Relaxed crystal structures

Rb2LiCoF6 (P-1), relaxed in r2SCAN+U:
{"group": "P-1", "cell": {"a": 5.851, "b": 5.851, "c": 10.016, "alpha": 73.87, "beta": 74.09, "gamma": 60.01}, "sites": [["Rb", "2i", 0.129, 0.1255, 0.6183], ["Rb", "2i", 0.2836, 0.2843, 0.1475], ["Li", "2i", 0.391, 0.4018, 0.7874], ["Co", "1a", 0, 0, 0], ["Co", "1h", 0.5, 0.5, 0.5], ["F", "2i", 0.1608, 0.6086, 0.6269], ["F", "2i", 0.1981, 0.1963, 0.8862], ["F", "2i", 0.2003, 0.7188, 0.8854], ["F", "2i", 0.2728, 0.8053, 0.1136], ["F", "2i", 0.3875, 0.3914, 0.3811], ["F", "2i", 0.3907, 0.8371, 0.3724]]}

Rb4Co2F11 (I4mm), relaxed in r2SCAN+U:
{"group": "I4mm", "cell": {"a": 6.06, "c": 16.136}, "sites": [["Rb", "4b", 0, 0.5, 0.012], ["Rb", "4b", 0, 0.5, 0.2493], ["Co", "2a", 0, 0, 0.1288], ["Co", "2a", 0, 0, 0.8866], ["F", "2a", 0, 0, 0.0014], ["F", "2a", 0, 0, 0.2421], ["F", "2a", 0, 0, 0.7768], ["F", "8c", 0.2148, 0.2148, 0.1245], ["F", "8c", 0.2079, 0.2079, 0.8875]]}

Rb3Co3F14 (P-1), relaxed in r2SCAN+U:
{"group": "P-1", "cell": {"a": 5.109, "b": 10.319, "c": 6.122, "alpha": 68.43, "beta": 88.94, "gamma": 91.51}, "sites": [["Rb", "1f", 0.5, 0, 0.5], ["Rb", "2i", 0.0372, 0.3553, 0.3415], ["Co", "1a", 0, 0, 0], ["Co", "2i", 0.5126, 0.2669, 0.8912], ["F", "2i", 0.2055, 0.1643, 1.0151], ["F", "2i", 0.6795, 0.1, 1.019], ["F", "2i", 1.0009, 0.9286, 0.3157], ["F", "2i", 0.8112, 0.3608, 0.7857], ["F", "2i", 0.3408, 0.4208, 0.7794], ["F", "2i", 0.5436, 0.2887, 0.1638], ["F", "2i", 0.4859, 0.2383, 0.6254]]}

Rb2KCoF6 (P-1), relaxed in r2SCAN+U:
{"group": "P-1", "cell": {"a": 6.325, "b": 6.274, "c": 11.027, "alpha": 69.17, "beta": 70.42, "gamma": 58.91}, "sites": [["Rb", "2i", 0.1334, 0.1244, 0.5909], ["Rb", "2i", 0.2815, 0.3065, 0.1963], ["K", "2i", 0.3941, 0.337, 0.8359], ["Co", "1a", 0, 0, 0], ["Co", "1h", 0.5, 0.5, 0.5], ["F", "2i", 0.09, 0.186, 0.8282], ["F", "2i", 0.7746, -0.0462, 0.9369], ["F", "2i", 0.2657, 0.6925, 0.9522], ["F", "2i", 0.3818, 0.4122, 0.3901], ["F", "2i", 0.3955, 0.8409, 0.3885], ["F", "2i", 0.8237, 0.3808, 0.391]]}

Li2Co3F12 (P1), relaxed in r2SCAN+U:
{"group": "P1", "cell": {"a": 4.845, "b": 4.903, "c": 9.282, "alpha": 75.23, "beta": 75.11, "gamma": 60.53}, "sites": [["Li", "1a", 0, 0, 0], ["Li", "1a", 0.3378, 0.3288, 0.0022], ["Co", "1a", 0.1823, 0.1709, 0.4775], ["Co", "1a", 0.5936, 0.5976, 0.2223], ["Co", "1a", 0.7603, 0.7459, 0.7409], ["F", "1a", 0.0389, 0.4077, 0.8518], ["F", "1a", 0.0831, 0.8335, 0.6087], ["F", "1a", 0.2726, 0.5104, 0.3581], ["F", "1a", 0.3112, 0.9514, 0.1019], ["F", "1a", 0.4097, 0.7061, 0.8496], ["F", "1a", 0.4649, 0.0843, 0.6088], ["F", "1a", 0.5267, 0.8743, 0.3586], ["F", "1a", 0.6403, 0.3103, 0.1013], ["F", "1a", 0.7117, 0.03, 0.8506], ["F", "1a", 0.8355, 0.4737, 0.6093], ["F", "1a", 0.8947, 0.2469, 0.361], ["F", "1a", 0.9494, 0.6331, 0.1064]]}

Rb5Co2F12 (P-1), relaxed in r2SCAN+U:
{"group": "P-1", "cell": {"a": 6.185, "b": 6.215, "c": 8.901, "alpha": 91.25, "beta": 90.34, "gamma": 90}, "sites": [["Rb", "1e", 0.5, 0.5, 0], ["Rb", "2i", -0.0017, 0.4823, 0.2601], ["Rb", "2i", 0.497, 0.9935, 0.2604], ["Co", "1a", 0, 0, 0], ["Co", "1h", 0.5, 0.5, 0.5], ["F", "2i", 0.1373, 0.281, 0.9858], ["F", "2i", 0.718, 0.1387, 0.012], ["F", "2i", 0.0257, 0.0153, 0.2102], ["F", "2i", 0.702, 0.7032, 0.4939], ["F", "2i", 0.2951, 0.7008, 0.5], ["F", "2i", 0.5082, 0.5096, 0.7027]]}

Rb3Co3F14 (C2/m), relaxed in r2SCAN+U:
{"group": "C2/m", "cell": {"a": 10.198, "b": 12.843, "c": 7.376, "beta": 132.89}, "sites": [["Rb", "2a", 0, 0, 0], ["Rb", "4e", 0.25, 0.25, 0], ["Co", "2b", 0, 0.5, 0], ["Co", "2c", 0, 0, 0.5], ["Co", "2d", 0, 0.5, 0.5], ["F", "4g", 0, 0.3587, 0], ["F", "4i", 0.2465, 0, 0.8311], ["F", "4i", 0.4322, 0, 0.6749], ["F", "8j", 0.0501, 0.0992, 0.3889], ["F", "8j", 0.1629, 0.4032, 0.6932]]}

Rb3Co3F14 (C2/m), relaxed in r2SCAN+U:
{"group": "C2/m", "cell": {"a": 20.18, "b": 5.293, "c": 6.009, "beta": 103.61}, "sites": [["Rb", "2d", 0, 0.5, 0.5], ["Rb", "4i", 0.1753, 0, 0.7061], ["Co", "2a", 0, 0, 0], ["Co", "4i", 0.1316, 0.5, 0.165], ["F", "8j", 0.065, 0.2586, 0.167], ["F", "8j", 0.1924, 0.2625, 0.1687], ["F", "4i", 0.9614, 0, 0.2397], ["F", "4i", 0.1478, 0.5, 0.4674], ["F", "4i", 0.1113, 0.5, 0.8635]]}

Rb3Co3F14 (P-1), relaxed in r2SCAN+U:
{"group": "P-1", "cell": {"a": 5.165, "b": 10.555, "c": 6.067, "alpha": 69.59, "beta": 89.52, "gamma": 99.47}, "sites": [["Rb", "1f", 0.5, 0, 0.5], ["Rb", "2i", 0.1387, 0.3538, 0.3436], ["Co", "1a", 0, 0, 0], ["Co", "2i", 0.5842, 0.2622, 0.8977], ["F", "2i", 0.2558, 0.1587, 0.0243], ["F", "2i", 0.713, 0.1002, 0.0227], ["F", "2i", 0.9819, 0.9275, 0.316], ["F", "2i", 0.9001, 0.3594, 0.7883], ["F", "2i", 0.4476, 0.4113, 0.7887], ["F", "2i", 0.6261, 0.2871, 0.1704], ["F", "2i", 0.5457, 0.2325, 0.6308]]}
